Relaxed structures from a DFT study of interstitial O near the interface of amorphous Al2O3 on amorphous InGaZn4O7

They can include metastable forms and reference structures, such as a clean host or a free molecule. Learned potentials proposed many of the starting structures, and made any amorphous part.

A periodic cell (Al52Ga11In11O156Zn44), relaxed in HSE06:
274
Lattice="11 0 0 0 11 0 0 0 25.5228" pbc="T T T"
O 2.201 0.374 0.025
Al 3.649 1.399 0.038
O 8.592 7.739 0.144
Zn 0.535 1.326 0.191
O 5.591 3.948 0.154
Zn 2.366 6.921 0.221
Zn 4.958 8.29 0.212
Al 10.698 4.577 0.303
Ga 6.674 0.506 0.492
Zn 10.555 7.91 0.477
O 7.168 9.788 0.535
In 7.594 5.818 0.686
O 3.16 8.841 0.789
Zn 8.621 2.32 1.4
O 6.038 7.175 1.448
O 2.967 5.595 1.459
O 3.985 1.896 1.698
O 10.429 1.569 1.821
O 6.884 1.376 2.095
O 7.781 3.996 2.071
O 10.865 4.472 2.084
O 0.801 7.629 2.119
In 7.727 8.477 2.081
In 5.735 3.209 2.263
Zn 4.439 6.517 2.397
Zn 1.33 5.739 2.533
O 8.662 6.614 2.567
Zn 2.335 8.881 2.601
Zn 10.688 10.912 2.787
Ga 3.059 0.973 3.028
O 9.514 9.378 2.953
O 1.671 10.694 3.037
Zn 0.337 2.817 3.147
O 4.881 4.877 3.313
In 8.935 4.841 3.646
Zn 10.447 7.704 3.556
O 3.779 7.917 3.624
O 6.94 9.59 3.627
O 4.391 0.03 3.845
Zn 6.307 0.651 3.844
O 2.178 2.449 3.79
O 5.573 2.544 4.354
O 1.937 5.476 4.432
Zn 5.272 8.952 4.426
In 3.423 3.882 4.611
Ga 8.625 10.006 4.59
O 10.214 3.424 4.675
O 10.269 0.167 4.784
Zn 5.758 5.717 4.845
O 0.916 8.402 4.879
O 9.946 6.324 5.043
Zn 2.593 7.316 5.08
Zn 1.047 10.353 5.099
O 7.578 5.018 5.292
O 7.662 0.417 5.363
O 6.344 7.371 5.562
Zn 4.238 0.468 5.73
In 0.382 4.846 5.738
O 8.915 8.641 5.795
Ga 8.12 6.868 5.913
Zn 9.403 1.515 5.955
O 4.623 4.636 6.078
O 2.381 0.206 6.216
In 6.44 3.216 6.179
O 5.07 9.737 6.195
In 10.743 7.962 6.601
O 1.782 3.579 6.679
O 3.234 7.718 6.854
Zn 6.612 10.799 6.909
O 5.355 1.456 7.018
Zn 1.497 1.657 7.03
O 8.182 2.456 7.15
Zn 5.298 8.118 7.216
O 0.55 6.167 7.423
Zn 2.747 9.58 7.46
O 10.688 1.454 7.615
O 0.749 9.399 7.611
O 8.717 6.907 7.739
Zn 4.672 5.118 7.965
O 6.244 4.044 8.186
Zn 2.304 6.799 8.253
Ga 1.959 3.832 8.528
O 5.592 6.758 8.536
O 6.758 9.67 8.464
Zn 4.227 1.18 8.577
Zn 9.697 2.858 8.555
Zn 0.034 10.824 8.669
Zn 6.989 2.37 8.803
Zn 7.301 5.632 8.827
O 2.551 2.121 8.905
O 3.827 10.3 8.929
Zn 10.24 5.727 8.954
O 3.108 5.115 9.117
In 8.315 8.52 9.125
O 8.78 4.472 9.348
O 0.387 4.009 9.427
O 9.492 10.121 9.721
O 5.677 1.411 9.933
O 2.401 7.707 9.899
O 8.556 2.043 10.088
Zn 5.699 10.25 10.102
O 10.468 7.111 10.286
O 1.17 10.966 10.279
O 7.535 7.104 10.416
Zn 5.521 7.286 10.395
In 2.846 9.61 10.695
Ga 8.557 0.374 10.837
In 2.148 1.69 10.984
Ga 8.421 3.682 11.108
Ga 1.102 7.254 11.081
Zn 3.472 5.107 11.216
O 4.765 8.85 11.251
Ga 5.404 2.468 11.398
O 6.605 3.887 11.369
Zn 0.399 4.4 11.387
Zn 10.779 9.966 11.404
O 7.157 10.415 11.402
O 3.706 3.183 11.523
Zn 8.987 6.96 11.719
O 3.483 0.315 11.828
O 9.593 4.934 11.851
O 4.944 6.142 11.943
O 1.709 5.757 12.069
O 1.193 8.809 12.052
O 9.787 0.419 12.186
O 0.729 2.655 12.159
O 9.395 8.644 12.668
Zn 6.47 5.303 12.775
O 8.469 2.64 12.901
Zn 4.729 7.848 12.978
Zn 7.738 9.582 13.036
O 5.628 1.633 13.144
Ga 10.192 1.97 13.122
Al 4.113 0.534 13.428
O 7.994 6.235 13.627
Zn 0.019 8.578 13.697
Zn 9.665 5.291 13.798
O 3.008 7.533 13.885
Al 2.012 6.067 14.024
Ga 7.117 2.424 14.114
Zn 1.568 2.701 14.142
Zn 4.309 3.254 14.057
O 6.323 8.316 14.128
O 2.738 4.433 14.242
O 0.235 6.674 14.248
O 3.184 1.664 14.297
O 6.187 4.068 14.338
O 0.191 1.265 14.438
O 10.56 3.756 14.392
O 4.22 9.99 14.352
O 7.201 10.618 14.633
O 1.236 9.633 14.843
Al 2.851 8.92 14.946
Al 7.561 7.314 14.979
Al 5.774 9.75 15.272
Al 0.373 0.009 15.56
O 7.792 1.878 15.771
O 9.013 7.847 15.858
Al 8.12 0.172 15.989
Al 5.9 4.766 16.05
O 4.361 5.688 16.018
O 1.84 6 16.003
O 9.718 10.436 15.968
Al 10.77 3.788 16.106
Al 2.975 4.429 16.146
Al 0.214 6.702 16.065
O 4.596 3.244 16.156
O 1.5 3.259 16.265
O 6.84 6.362 16.256
O 5.318 0.157 16.579
O 10.101 5.432 16.585
O 3.176 8.401 16.587
O 6.316 8.887 16.728
O 7.399 4.152 16.964
Al 9.739 8.97 16.959
O 0.927 0.529 17.064
Al 4.853 1.788 17.107
O 0.333 8.187 17.065
O 9.857 2.879 17.232
Al 3.509 6.485 17.394
Al 1.63 1.994 17.52
Al 7.975 2.546 17.509
Al 8.518 5.402 17.503
O 7.723 10.986 17.73
Al 6.4 7.456 17.814
Al 1.924 8.643 17.834
O 3.072 4.716 17.939
O 3.302 1.557 17.954
Al 6.067 10.235 17.997
O 6.18 2.346 18.2
O 5.01 6.553 18.454
O 7.773 6.615 18.578
O 2.431 7.183 18.614
O 9.502 9.454 18.657
O 2.273 10.04 18.811
O 1.093 2.928 18.917
O 8.808 1.882 19.067
Al 10.193 3.083 19.074
O 9.156 4.581 19.064
O 5.965 8.812 19.114
Al 8.913 0.126 19.215
Al 3.367 0.349 19.241
O 5.117 0.143 19.35
Al 2.475 4.147 19.467
Al 5.753 3.12 19.701
O 0.761 8.414 20.049
Al 10.04 8.532 20.04
O 3.958 3.147 20.118
O 6.443 4.718 20.053
O 1.131 5.284 20.059
Al 8.201 5.646 20.123
Al 5.17 5.938 20.098
O 10.742 0.235 20.298
Al 2.028 6.931 20.304
O 9.371 7.023 20.432
Al 1.238 10.133 20.368
Al 5.013 8.672 20.6
O 7.772 10.789 20.558
O 3.546 5.625 20.676
O 2.485 0.404 20.777
Al 6.132 0.356 20.906
O 10.513 3.042 20.911
O 3.284 8.371 20.975
O 5.943 2.097 21.129
O 5.755 7.167 21.259
Al 0.512 4.386 21.416
Al 10.743 1.456 21.635
O 9.607 9.216 21.632
O 5.286 10.006 21.685
Al 4.327 2.661 21.841
O 2.117 3.755 22.019
O 8.346 5.608 21.97
O 1.787 6.703 22.116
Al 9.048 7.332 22.148
Al 8.447 10.483 22.222
O 1.163 9.797 22.32
O 9.245 1.146 22.495
Al 3.185 5.319 22.477
Al 2.426 0.338 22.557
Al 2.57 8.381 22.621
O 3.997 1.195 22.749
O 4.691 4.133 22.812
O 1.076 1.522 22.898
O 10.703 4.868 22.922
O 7.672 8.052 22.932
O 6.863 0.334 22.963
Al 6.071 7.266 23.073
O 7.539 3.401 23.349
Al 8.869 4.669 23.342
O 4.208 6.818 23.299
O 10.407 7.496 23.28
Al 10.654 9.285 23.39
Al 5.107 10.562 23.423
Al 7.914 1.688 23.523
O 3.279 9.924 23.535
Al 0.768 6.349 23.644
Al 1.662 3.252 23.766
O 9.028 9.974 23.873
Al 6.055 4.263 23.982
O 2.185 5.09 24.015
O 6.704 5.888 24.096
O 5.803 8.871 24.097
O 1.857 7.944 24.188
Al 7.767 8.925 24.561
O 4.22 6.586 24.734
O 3.057 2.797 24.752
O 0.383 3.144 25.042
O 5.08 0.464 25.066
O 9.073 4.735 25.121
O 0.3 9.616 25.091
Al 2.121 9.622 25.065
O 8.02 1.522 25.243
O 0.356 6.154 25.416
Zn 3.645 4.504 25.504

A periodic cell (Al52Ga11In11O156Zn44), relaxed in HSE06:
274
Lattice="11 0 0 0 11 0 0 0 25.5228" pbc="T T T"
Al 3.607 1.385 0.021
O 2.179 0.336 0.055
Zn 3.492 4.368 0.134
Zn 2.54 6.881 0.133
Zn 0.563 1.359 0.215
O 8.609 7.743 0.212
Zn 5.035 8.386 0.216
O 5.452 3.929 0.25
Al 10.642 4.603 0.297
Ga 6.654 0.493 0.498
Zn 10.605 7.893 0.472
O 7.091 9.75 0.544
O 3.203 8.839 0.787
In 7.627 5.83 0.861
Zn 8.615 2.288 1.436
O 2.936 5.613 1.499
O 6.044 7.172 1.461
O 3.948 1.891 1.687
O 10.428 1.572 1.854
O 6.866 1.363 2.101
O 7.764 3.979 2.108
O 10.787 4.511 2.102
In 7.735 8.509 2.116
O 0.764 7.664 2.152
In 5.704 3.186 2.309
Zn 4.439 6.519 2.408
Zn 1.275 5.782 2.512
Zn 2.337 8.878 2.58
O 8.609 6.622 2.66
Zn 10.696 10.919 2.815
Ga 3.043 0.974 3.032
O 9.503 9.398 2.983
Zn 0.328 2.844 3.145
O 1.669 10.684 3.055
O 4.863 4.877 3.337
Zn 10.442 7.731 3.606
O 3.772 7.921 3.628
In 8.937 4.822 3.692
O 6.929 9.605 3.655
O 4.382 0.039 3.847
O 2.167 2.464 3.786
Zn 6.306 0.642 3.862
O 5.583 2.53 4.37
O 1.906 5.494 4.428
Zn 5.256 8.957 4.438
In 3.38 3.91 4.636
Ga 8.629 10.023 4.621
O 10.219 3.414 4.705
O 10.275 0.171 4.811
Zn 5.749 5.718 4.863
O 0.903 8.402 4.916
O 9.934 6.321 5.069
Zn 2.58 7.325 5.083
Zn 1.05 10.35 5.121
O 7.567 5.013 5.317
O 7.666 0.431 5.382
O 6.344 7.374 5.572
Zn 4.24 0.483 5.731
In 0.377 4.858 5.755
O 8.916 8.645 5.808
Ga 8.119 6.872 5.923
Zn 9.413 1.537 5.961
O 4.614 4.633 6.089
O 2.388 0.214 6.223
In 6.438 3.218 6.191
O 5.065 9.747 6.202
In 10.734 7.969 6.641
O 1.795 3.59 6.672
O 3.241 7.722 6.853
Zn 6.61 10.805 6.919
O 5.359 1.46 7.026
Zn 1.503 1.665 7.031
O 8.185 2.465 7.159
Zn 5.307 8.129 7.226
O 0.556 6.171 7.439
Zn 2.758 9.585 7.462
O 10.697 1.468 7.619
O 0.759 9.41 7.623
O 8.726 6.918 7.747
Zn 4.672 5.122 7.972
O 6.241 4.046 8.196
Zn 2.315 6.804 8.252
Ga 1.962 3.839 8.526
O 5.594 6.76 8.54
O 6.753 9.66 8.463
Zn 4.229 1.186 8.581
Zn 9.699 2.867 8.557
Zn 0.038 10.838 8.67
Zn 6.991 2.373 8.807
Zn 7.298 5.635 8.836
O 2.554 2.127 8.9
O 3.832 10.306 8.937
Zn 10.237 5.73 8.96
O 3.108 5.12 9.122
In 8.315 8.527 9.139
O 8.778 4.478 9.348
O 0.387 4.011 9.419
O 9.493 10.132 9.716
O 5.681 1.41 9.935
O 2.405 7.714 9.896
O 8.559 2.048 10.086
Zn 5.697 10.252 10.101
O 10.464 7.121 10.283
O 1.176 10.974 10.277
O 7.533 7.106 10.421
Zn 5.52 7.29 10.396
In 2.849 9.614 10.699
Ga 8.56 0.381 10.838
In 2.156 1.692 10.979
Ga 8.421 3.683 11.107
Ga 1.101 7.261 11.07
Zn 3.476 5.104 11.218
O 4.768 8.854 11.256
Ga 5.408 2.467 11.398
O 6.605 3.89 11.363
Zn 0.403 4.399 11.378
Zn 10.783 9.978 11.4
O 7.162 10.414 11.393
O 3.71 3.18 11.515
Zn 8.988 6.961 11.721
O 3.482 0.316 11.835
O 9.598 4.933 11.841
O 4.946 6.143 11.94
O 1.193 8.815 12.042
O 1.708 5.761 12.053
O 9.791 0.429 12.183
O 0.74 2.659 12.154
O 9.395 8.652 12.658
Zn 6.472 5.305 12.77
O 8.466 2.637 12.892
Zn 4.734 7.845 12.979
Zn 7.74 9.585 13.028
O 5.632 1.632 13.143
Ga 10.197 1.982 13.123
Al 4.12 0.53 13.432
O 8.001 6.237 13.613
Zn 0.019 8.581 13.68
Zn 9.668 5.285 13.786
O 3.006 7.534 13.87
Al 2.005 6.07 13.997
Ga 7.123 2.422 14.113
Zn 1.586 2.691 14.12
Zn 4.325 3.248 14.06
O 6.333 8.312 14.125
O 2.756 4.438 14.206
O 0.218 6.674 14.209
O 3.2 1.66 14.31
O 6.2 4.07 14.33
O 0.207 1.25 14.419
O 10.55 3.734 14.368
O 4.225 9.983 14.356
O 7.211 10.616 14.626
O 1.238 9.614 14.838
Al 2.855 8.908 14.947
Al 7.58 7.314 14.969
Al 5.786 9.749 15.267
Al 0.373 10.994 15.542
O 7.791 1.874 15.769
O 9.045 7.835 15.846
O 1.819 5.997 15.945
Al 8.125 0.17 15.987
Al 5.909 4.766 16.044
O 4.379 5.712 15.985
Al 0.194 6.707 16.029
O 9.721 10.427 15.965
Al 10.774 3.776 16.081
Al 2.974 4.463 16.098
O 1.512 3.259 16.221
O 4.617 3.256 16.154
O 6.877 6.356 16.253
O 10.099 5.417 16.547
O 5.338 0.161 16.568
O 3.181 8.386 16.589
O 6.339 8.884 16.719
O 0.938 0.511 17.041
O 7.403 4.143 16.959
Al 9.751 8.964 16.963
Al 4.873 1.795 17.107
O 0.34 8.169 17.066
O 9.869 2.855 17.204
Al 3.557 6.505 17.386
Al 1.649 1.978 17.459
Al 7.981 2.541 17.51
Al 8.522 5.4 17.475
O 7.732 10.987 17.73
Al 6.44 7.457 17.812
Al 1.924 8.624 17.846
O 3.31 1.547 17.928
O 3.077 4.75 17.874
Al 6.077 10.236 17.989
O 6.19 2.35 18.217
O 5.058 6.534 18.441
O 7.804 6.603 18.575
O 2.474 7.179 18.621
O 9.499 9.44 18.661
O 1.113 2.926 18.847
O 2.26 10.038 18.805
Al 10.219 3.068 19.043
O 9.196 4.569 19.023
O 8.827 1.879 19.06
O 5.988 8.81 19.102
Al 8.92 0.122 19.219
Al 3.358 0.344 19.227
O 5.108 0.131 19.327
Al 2.48 4.114 19.354
Al 5.747 3.133 19.72
O 3.943 3.195 20.037
O 0.769 8.405 20.049
Al 10.045 8.52 20.048
O 6.497 4.717 20.08
O 1.238 5.247 20.07
Al 8.26 5.601 20.115
Al 5.246 5.963 20.102
O 10.713 0.215 20.31
Al 2.126 6.911 20.32
O 9.376 7.005 20.433
Al 1.232 10.131 20.366
Al 5.046 8.693 20.596
O 7.76 10.812 20.558
O 3.643 5.694 20.713
O 2.47 0.422 20.766
Al 6.111 0.393 20.886
O 10.585 3.026 20.861
O 3.319 8.398 20.966
O 5.842 2.104 21.134
O 5.846 7.206 21.251
Al 0.651 4.297 21.403
Al 10.714 1.461 21.639
O 9.578 9.191 21.643
O 5.287 10.037 21.669
Al 4.123 2.716 21.817
O 2.304 3.669 22.023
O 8.539 5.48 21.972
O 1.874 6.713 22.124
Al 9.126 7.249 22.161
Al 8.446 10.509 22.216
O 1.164 9.789 22.312
O 9.21 1.173 22.499
Al 3.271 5.349 22.494
Al 2.393 0.365 22.562
Al 2.586 8.408 22.608
O 3.956 1.216 22.759
O 4.662 4.136 22.803
O 1.024 1.528 22.891
O 6.857 0.33 22.974
O 0.135 4.71 23.002
Al 6.095 7.253 23.068
O 7.762 7.851 23.053
O 10.493 7.452 23.248
O 4.289 6.838 23.296
Al 10.653 9.254 23.373
Al 5.099 10.601 23.396
O 7.308 3.318 23.463
Al 8.264 4.814 23.528
O 3.282 9.938 23.531
Al 7.885 1.671 23.56
Al 0.852 6.306 23.644
Al 1.545 3.394 23.763
O 9.011 9.946 23.861
O 6.733 5.724 24.01
O 5.865 8.883 24.04
Al 5.838 4.173 24.085
O 2.347 5.141 24.074
O 1.921 7.935 24.192
Al 7.781 8.89 24.577
O 4.396 6.629 24.733
O 2.936 2.763 24.755
O 5.066 0.478 25.06
O 0.364 3.164 25.136
O 9.002 4.784 25.139
O 0.305 9.57 25.064
Al 2.13 9.598 25.064
O 8.044 1.47 25.276
O 0.383 6.138 25.417

A periodic cell (Al52Ga11In11O156Zn44, charge -1, net moment 1 μB), relaxed in HSE06:
274
Lattice="11 0 0 0 11 0 0 0 25.5228" pbc="T T T"
Al 3.601 1.363 0.017
Zn 0.509 1.397 0.085
Zn 3.549 4.395 0.067
O 5.499 3.951 0.219
O 8.571 7.759 0.18
Zn 2.281 6.993 0.34
Al 10.728 4.639 0.367
Zn 10.535 7.94 0.372
Zn 5.108 8.648 0.352
Ga 6.596 0.482 0.539
In 7.576 5.817 0.602
O 6.978 9.711 0.592
O 3.215 8.874 0.755
Zn 8.591 2.33 1.374
O 2.993 5.641 1.445
O 6.031 7.198 1.424
O 3.927 1.892 1.677
O 10.425 1.604 1.792
O 6.822 1.383 2.133
O 7.769 4.018 2.06
O 0.878 7.648 2.102
In 7.745 8.45 2.114
O 10.852 4.548 2.167
In 5.712 3.226 2.261
Zn 4.476 6.54 2.374
Zn 1.371 5.758 2.587
O 8.72 6.646 2.612
Zn 2.376 8.925 2.583
Zn 10.685 10.944 2.742
O 9.527 9.404 2.935
Ga 3.045 0.995 3.033
O 1.666 10.71 3.033
Zn 0.331 2.827 3.129
O 4.869 4.899 3.322
Zn 10.459 7.706 3.502
In 8.953 4.843 3.631
O 3.797 7.937 3.618
O 6.954 9.592 3.638
O 2.167 2.469 3.804
O 4.374 0.042 3.852
Zn 6.287 0.661 3.87
O 5.512 2.569 4.375
Zn 5.297 8.943 4.44
O 1.963 5.483 4.464
In 3.446 3.872 4.637
Ga 8.642 10.028 4.583
O 10.212 3.403 4.695
O 10.273 0.189 4.764
Zn 5.763 5.727 4.842
O 0.918 8.407 4.862
O 9.966 6.321 5.067
Zn 2.606 7.338 5.074
Zn 1.045 10.363 5.066
O 7.584 5.021 5.278
O 7.667 0.44 5.353
O 6.354 7.375 5.57
Zn 4.231 0.463 5.742
In 0.39 4.838 5.743
O 8.924 8.652 5.783
Zn 9.421 1.569 5.919
Ga 8.136 6.872 5.902
O 4.637 4.658 6.098
O 2.371 0.196 6.217
In 6.438 3.232 6.186
O 5.095 9.749 6.196
In 10.752 7.955 6.579
O 1.798 3.578 6.684
O 3.242 7.733 6.855
Zn 6.632 10.817 6.908
O 5.359 1.463 7.023
Zn 1.503 1.657 7.034
O 8.183 2.466 7.145
Zn 5.306 8.135 7.228
O 0.562 6.166 7.431
Zn 2.728 9.582 7.472
O 10.69 1.46 7.609
O 0.74 9.382 7.626
O 8.72 6.915 7.735
Zn 4.685 5.134 7.981
O 6.257 4.055 8.198
Zn 2.311 6.803 8.251
Ga 1.975 3.833 8.534
O 5.606 6.774 8.546
O 6.773 9.685 8.464
Zn 4.236 1.18 8.586
Zn 9.702 2.862 8.552
Zn 0.036 10.828 8.664
Zn 6.994 2.376 8.804
Zn 7.32 5.644 8.827
O 2.558 2.117 8.901
O 3.834 10.298 8.927
Zn 10.259 5.73 8.96
O 3.116 5.122 9.121
In 8.328 8.528 9.121
O 8.796 4.479 9.35
O 0.401 4.006 9.431
O 9.5 10.129 9.721
O 5.687 1.413 9.939
O 2.413 7.712 9.898
O 8.56 2.05 10.083
Zn 5.715 10.255 10.108
O 10.482 7.109 10.297
O 1.182 10.969 10.272
O 7.555 7.114 10.418
Zn 5.543 7.288 10.409
In 2.86 9.613 10.699
Ga 8.571 0.383 10.84
In 2.156 1.691 10.989
Ga 8.431 3.684 11.113
Ga 1.119 7.258 11.085
Zn 3.488 5.107 11.237
O 4.782 8.855 11.256
Ga 5.413 2.474 11.406
O 6.615 3.894 11.374
Zn 0.415 4.401 11.391
Zn 10.79 9.97 11.408
O 7.173 10.422 11.405
O 3.713 3.181 11.492
Zn 9.002 6.965 11.733
O 3.493 0.315 11.833
O 9.607 4.929 11.855
O 4.965 6.147 11.954
O 1.725 5.76 12.066
O 1.212 8.816 12.05
O 9.812 0.44 12.173
O 0.748 2.662 12.171
O 9.422 8.664 12.659
Zn 6.484 5.3 12.799
O 8.475 2.635 12.898
Zn 4.756 7.856 12.992
Zn 7.76 9.588 13.04
O 5.641 1.639 13.147
Ga 10.206 1.982 13.137
Al 4.135 0.531 13.431
O 8.017 6.245 13.623
Zn 0.04 8.588 13.702
Zn 9.678 5.279 13.806
O 3.025 7.535 13.882
Al 2.02 6.069 14.035
Ga 7.137 2.418 14.13
Zn 4.334 3.246 14.118
O 6.366 8.332 14.12
Zn 1.587 2.687 14.162
O 2.755 4.429 14.233
O 0.23 6.675 14.22
O 3.206 1.655 14.303
O 0.21 1.24 14.428
O 10.552 3.731 14.407
O 6.212 4.066 14.357
O 4.255 9.986 14.355
O 7.239 10.644 14.626
O 1.266 9.63 14.849
Al 7.593 7.319 14.992
Al 2.881 8.916 14.954
Al 5.821 9.765 15.278
Al 0.39 10.999 15.573
O 7.827 1.887 15.778
O 9.081 7.813 15.855
Al 8.157 0.178 16
O 4.363 5.691 16.01
O 1.817 6.001 15.964
Al 0.186 6.718 16.045
O 9.741 10.409 15.982
Al 10.786 3.775 16.125
Al 2.968 4.457 16.146
Al 5.919 4.775 16.077
O 4.62 3.242 16.179
O 6.828 6.375 16.237
O 1.52 3.258 16.26
O 5.363 0.153 16.575
O 10.126 5.415 16.596
O 3.21 8.402 16.593
O 6.428 8.9 16.711
O 7.426 4.156 16.995
Al 9.749 8.954 17.003
O 0.936 0.553 17.061
Al 4.87 1.776 17.129
O 0.355 8.186 17.067
O 9.876 2.872 17.257
Al 3.558 6.494 17.423
Al 1.652 2.006 17.539
Al 7.992 2.528 17.542
Al 8.588 5.351 17.57
O 7.775 0.017 17.739
Al 6.468 7.45 17.809
Al 1.941 8.639 17.83
O 3.313 1.523 17.945
O 3.078 4.745 17.922
Al 6.126 10.244 18.004
O 6.196 2.337 18.213
O 5.072 6.533 18.433
O 7.832 6.591 18.578
O 2.456 7.196 18.627
O 9.491 9.398 18.703
O 2.227 10.025 18.826
O 1.127 2.959 18.919
O 8.813 1.899 19.104
Al 10.236 3.06 19.119
O 9.213 4.567 19.111
O 5.996 8.802 19.072
Al 3.351 0.316 19.244
O 5.109 0.12 19.33
Al 8.976 0.134 19.275
Al 2.539 4.208 19.485
Al 5.763 3.108 19.721
O 3.972 3.148 20.082
O 6.493 4.696 20.065
O 1.173 5.306 20.078
Al 5.233 5.939 20.09
O 0.728 8.397 20.142
Al 9.989 8.479 20.128
O 10.721 0.283 20.222
Al 8.218 5.567 20.197
Al 2.059 6.974 20.336
Al 1.183 10.146 20.41
O 7.729 10.757 20.52
O 3.603 5.613 20.625
O 9.283 6.985 20.559
Al 5.076 8.65 20.576
O 2.466 0.42 20.766
Al 6.118 0.367 20.888
O 10.588 3.043 20.944
O 3.34 8.362 20.956
O 5.905 2.086 21.131
O 5.896 7.163 21.194
Al 0.632 4.365 21.435
Al 10.774 1.439 21.678
O 9.568 9.25 21.657
O 5.33 9.985 21.668
Al 4.259 2.676 21.843
O 2.261 3.77 22.033
O 8.511 5.35 22.077
O 1.879 6.674 22.132
Al 8.362 10.456 22.21
O 9.181 1.063 22.309
Al 9.057 7.085 22.305
O 0.982 10.084 22.336
Al 3.329 5.378 22.502
Al 2.386 0.337 22.555
O 4 1.156 22.73
Al 2.996 8.11 22.731
O 4.72 4.138 22.789
O 1.123 1.629 22.931
O 6.862 0.348 22.991
O 10.955 4.835 22.997
O 7.688 7.86 23.034
O 4.235 6.883 23.14
Al 5.994 7.229 23.091
O 10.476 7.497 23.276
Al 10.601 9.323 23.305
Al 9.063 4.246 23.366
Al 5.107 10.608 23.377
O 7.385 3.34 23.452
O 3.281 9.875 23.474
Al 8.035 1.693 23.608
Al 0.87 6.365 23.649
O 9.731 2.559 23.747
Al 1.687 3.334 23.77
O 8.948 9.957 23.888
Al 5.997 4.23 24.023
O 2.361 5.146 24.089
O 5.806 8.88 24.072
O 6.481 5.901 24.243
O 1.966 7.9 24.208
Al 7.709 8.886 24.552
O 3.11 2.755 24.679
O 0.295 9.563 25.03
Al 2.119 9.605 24.973
O 5.02 0.395 25.095
O 9.119 4.715 25.142
O 7.972 1.396 25.332
O 0.634 3.289 25.259
O 0.384 6.197 25.431
O 2.149 0.353 25.486
